Relaxed structures: R-3c LaAlO3(01-12) on Cm AlGa3N4(010) [wurtzite (11-20)]

2 cells of LaAlO3(01-12) on 1 of AlGa3N4(010), with [01-1-1] along [001]; the film is strained by +2.5% and −4.0% in the plane and +0.8% along its normal. The learned potential PET-MAD placed the film on the substrate, for up to three pairs of terminations. DFT then relaxed up to 6 Å on each side of the interface, with the rest of the substrate held and the rest of the film rigid, and the same atoms of each slab alone.

The interface (32 Al, 36 Ga, 20 La, 48 N and 60 O atoms), relaxed in r2SCAN+rVV10:
196
Lattice="5.4754 0 0 0.0009 10.2742 0 0 0 51.2" pbc="T T F"
N 0.877 0.645 6.506
N 0.904 5.853 6.548
N 2.756 3.216 6.614
N 2.712 8.364 6.562
Ga 1.083 2.449 6.771
Ga 2.538 5.029 6.755
Al 1.093 7.612 6.789
Ga 2.558 10.172 6.758
Ga 5.45 0.002 8.075
N 3.646 0.691 8.115
Al 3.665 2.589 8.107
N 5.436 3.203 8.125
Ga 5.462 5.155 8.075
N 3.65 5.781 8.116
Ga 3.67 7.72 8.086
N 0.036 8.324 8.14
Ga 2.737 0.014 9.732
N 0.9 0.633 9.695
Ga 0.919 2.582 9.732
N 2.783 3.173 9.713
Ga 2.731 5.136 9.726
N 0.909 5.814 9.7
Al 0.922 7.716 9.732
N 2.714 8.336 9.708
N 3.658 0.689 11.289
Al 3.653 2.587 11.289
N 5.441 3.205 11.289
Ga 0.01 5.158 11.289
N 3.652 5.774 11.289
Ga 3.652 7.718 11.289
N 0.042 8.312 11.289
Ga 0.001 10.273 11.289
Ga 2.747 0.021 12.869
N 0.914 0.637 12.869
Ga 0.914 2.581 12.869
N 2.779 3.175 12.869
Ga 2.738 5.136 12.869
N 0.921 5.827 12.869
Al 0.916 7.724 12.869
N 2.704 8.342 12.869
N 3.658 0.689 14.45
Al 3.653 2.587 14.45
N 5.441 3.205 14.45
Ga 0.01 5.158 14.45
N 3.652 5.774 14.45
Ga 3.652 7.718 14.45
N 0.042 8.312 14.45
Ga 0.001 10.273 14.45
Ga 2.747 0.021 16.031
N 0.914 0.637 16.031
Ga 0.914 2.581 16.031
N 2.779 3.175 16.031
Ga 2.738 5.136 16.031
N 0.921 5.827 16.031
Al 0.916 7.724 16.031
N 2.704 8.342 16.031
N 3.658 0.689 17.612
Al 3.653 2.587 17.612
N 5.441 3.205 17.612
Ga 0.01 5.158 17.612
N 3.652 5.774 17.612
Ga 3.652 7.718 17.612
N 0.042 8.312 17.612
Ga 0.001 10.273 17.612
Ga 2.747 0.012 19.18
N 0.919 0.639 19.181
Ga 0.911 2.583 19.2
N 2.775 3.171 19.201
Ga 2.738 5.127 19.181
N 0.925 5.823 19.183
Al 0.915 7.723 19.194
N 2.706 8.337 19.2
Ga 5.468 5.141 20.72
Ga 5.465 10.261 20.723
N 3.652 0.674 20.757
Al 3.641 2.579 20.804
N 5.436 3.197 20.774
N 3.641 5.767 20.759
Ga 3.638 7.714 20.805
N 0.031 8.306 20.763
N 0.918 0.653 22.329
Ga 2.708 5.103 22.323
N 0.917 5.827 22.333
Ga 2.721 10.267 22.322
Ga 0.896 2.589 22.42
N 2.75 3.161 22.391
Al 0.893 7.727 22.391
N 2.676 8.329 22.393
Ga 5.273 4.996 23.605
Ga 5.264 10.136 23.607
N 3.643 0.689 23.864
N 5.378 3.214 23.917
N 3.628 5.775 23.871
N 5.423 8.346 23.86
Al 3.64 2.543 24.031
Ga 3.647 7.675 24.014
O 2.747 2.791 25.556
O 2.682 7.911 25.615
La 2.532 0.018 25.933
La 2.526 5.187 25.947
O 1.198 1.285 27.462
O 3.923 1.279 27.526
Al 2.585 2.617 27.487
O 1.192 6.425 27.506
O 3.925 6.417 27.542
Al 2.582 7.756 27.525
O 1.176 3.925 27.633
O 3.91 3.962 27.684
O 1.179 9.066 27.659
O 3.918 9.1 27.687
Al 5.3 0.066 27.754
Al 5.297 5.199 27.758
La 5.322 2.637 29.414
La 5.322 7.772 29.419
La 2.574 0.047 29.534
O 5.326 0.154 29.544
O 2.529 2.531 29.455
La 2.573 5.176 29.537
O 5.325 5.276 29.549
O 2.541 7.67 29.465
O 4.013 3.819 31.308
O 1.277 3.977 31.346
O 4.016 8.959 31.308
O 1.278 9.115 31.342
Al 5.3 0.05 31.419
Al 2.559 2.616 31.395
Al 5.3 5.185 31.421
Al 2.561 7.755 31.395
O 3.845 1.258 31.469
O 1.109 1.409 31.48
O 3.846 6.396 31.469
O 1.11 6.546 31.48
La 2.553 0.059 33.306
La 5.291 2.607 33.304
O 2.561 2.705 33.305
O 5.284 5.099 33.306
La 2.553 5.197 33.306
La 5.292 7.744 33.304
O 2.561 7.842 33.305
O 5.284 10.236 33.306
O 1.263 1.255 35.131
O 3.999 1.41 35.141
O 1.264 6.392 35.131
O 4 6.548 35.141
Al 5.286 0.049 35.21
Al 2.548 2.618 35.21
Al 5.286 5.186 35.21
Al 2.549 7.755 35.21
O 1.098 3.827 35.279
O 3.837 3.977 35.289
O 1.098 8.964 35.279
O 3.837 9.114 35.289
La 2.543 0.039 37.114
O 5.288 0.136 37.115
O 2.535 2.531 37.116
La 5.28 2.628 37.116
La 2.543 5.176 37.114
O 5.288 5.273 37.115
O 2.536 7.668 37.116
La 5.281 7.765 37.116
O 3.991 3.824 38.941
O 3.991 8.961 38.941
Al 5.275 0.049 39.02
Al 2.538 2.618 39.02
O 1.251 3.979 38.951
Al 5.276 5.186 39.02
Al 2.538 7.755 39.02
O 1.252 9.116 38.951
O 3.825 1.258 39.089
O 1.089 1.409 39.099
O 3.825 6.396 39.089
O 1.089 6.546 39.099
La 2.525 0.063 40.892
O 5.269 5.073 40.868
La 2.525 5.2 40.892
O 5.269 10.21 40.868
La 5.262 2.594 40.994
O 2.543 2.72 40.965
La 5.263 7.731 40.994
O 2.543 7.857 40.965
Al 5.267 0.025 42.654
O 1.193 1.261 42.732
O 3.934 1.312 42.749
Al 5.267 5.163 42.654
O 1.193 6.398 42.732
O 3.934 6.449 42.749
Al 2.528 2.663 42.939
O 1.138 3.952 42.946
O 3.852 4.009 42.933
Al 2.528 7.8 42.939
O 1.138 9.089 42.946
O 3.852 9.146 42.933
La 2.531 0.21 44.494
La 2.532 5.347 44.494
O 2.533 2.342 44.768
O 2.533 7.479 44.768

The strained slab of R-3c LaAlO3(01-12) alone (20 Al, 20 La and 60 O atoms), relaxed in r2SCAN+rVV10:
100
Lattice="5.4754 0 0 0.0009 10.2742 0 0 0 33.6" pbc="T T F"
O 2.559 2.864 7.226
O 2.559 8.002 7.226
La 2.557 5.036 7.508
La 2.558 10.173 7.508
O 1.209 1.205 9.049
O 1.209 6.342 9.049
O 3.928 1.23 9.051
Al 2.554 2.553 9.052
O 3.929 6.367 9.05
Al 2.554 7.69 9.052
Al 5.293 0.031 9.348
O 1.163 3.896 9.259
O 3.913 3.917 9.276
Al 5.293 5.169 9.348
O 1.163 9.033 9.259
O 3.914 9.055 9.276
O 2.536 2.474 11.032
La 5.3 2.604 11.007
O 2.537 7.611 11.032
La 5.301 7.742 11.007
La 2.56 0.002 11.107
O 5.294 0.131 11.133
La 2.56 5.139 11.107
O 5.295 5.268 11.133
O 4.002 3.784 12.891
O 1.263 3.941 12.913
O 4.002 8.921 12.891
O 1.264 9.078 12.913
Al 5.284 0.017 13.004
Al 2.547 2.578 12.973
Al 5.285 5.155 13.004
Al 2.547 7.715 12.973
O 3.832 1.224 13.054
O 1.096 1.374 13.064
O 3.833 6.361 13.054
O 1.097 6.511 13.064
La 2.539 0.025 14.891
La 5.278 2.573 14.889
O 2.547 2.67 14.89
O 5.271 5.065 14.891
La 2.54 5.162 14.891
La 5.279 7.71 14.889
O 2.548 7.807 14.89
O 5.271 10.202 14.891
O 1.25 1.22 16.716
O 3.986 1.376 16.726
O 1.25 6.358 16.716
O 3.986 6.513 16.726
Al 5.272 0.015 16.795
Al 2.535 2.583 16.795
Al 5.273 5.152 16.795
Al 2.535 7.72 16.795
O 1.084 3.792 16.864
O 3.824 3.943 16.874
O 1.085 8.93 16.864
O 3.824 9.08 16.874
La 2.53 0.004 18.699
O 5.274 0.102 18.7
O 2.522 2.496 18.701
La 5.267 2.593 18.701
La 2.53 5.141 18.699
O 5.275 5.239 18.7
O 2.523 7.633 18.701
La 5.267 7.731 18.701
O 3.978 3.789 20.526
O 1.238 3.944 20.536
O 3.978 8.926 20.526
O 1.238 9.082 20.536
Al 5.262 0.015 20.605
Al 2.524 2.583 20.605
Al 5.263 5.152 20.605
Al 2.525 7.72 20.605
O 3.811 1.224 20.674
O 1.075 1.374 20.684
O 3.812 6.361 20.674
O 1.076 6.511 20.684
La 2.511 0.028 22.477
O 2.529 2.685 22.55
O 5.255 5.038 22.453
La 2.512 5.165 22.477
O 2.53 7.822 22.55
O 5.256 10.176 22.453
La 5.249 2.559 22.579
La 5.249 7.697 22.579
Al 5.254 5.128 24.239
Al 5.254 10.265 24.239
O 1.179 1.226 24.317
O 3.921 1.277 24.333
O 1.18 6.363 24.317
O 3.921 6.415 24.333
Al 2.514 2.628 24.523
O 1.124 3.918 24.531
O 3.839 3.974 24.517
Al 2.515 7.766 24.523
O 1.125 9.055 24.531
O 3.839 9.111 24.517
La 2.518 0.175 26.079
La 2.518 5.312 26.079
O 2.52 2.307 26.353
O 2.52 7.444 26.353
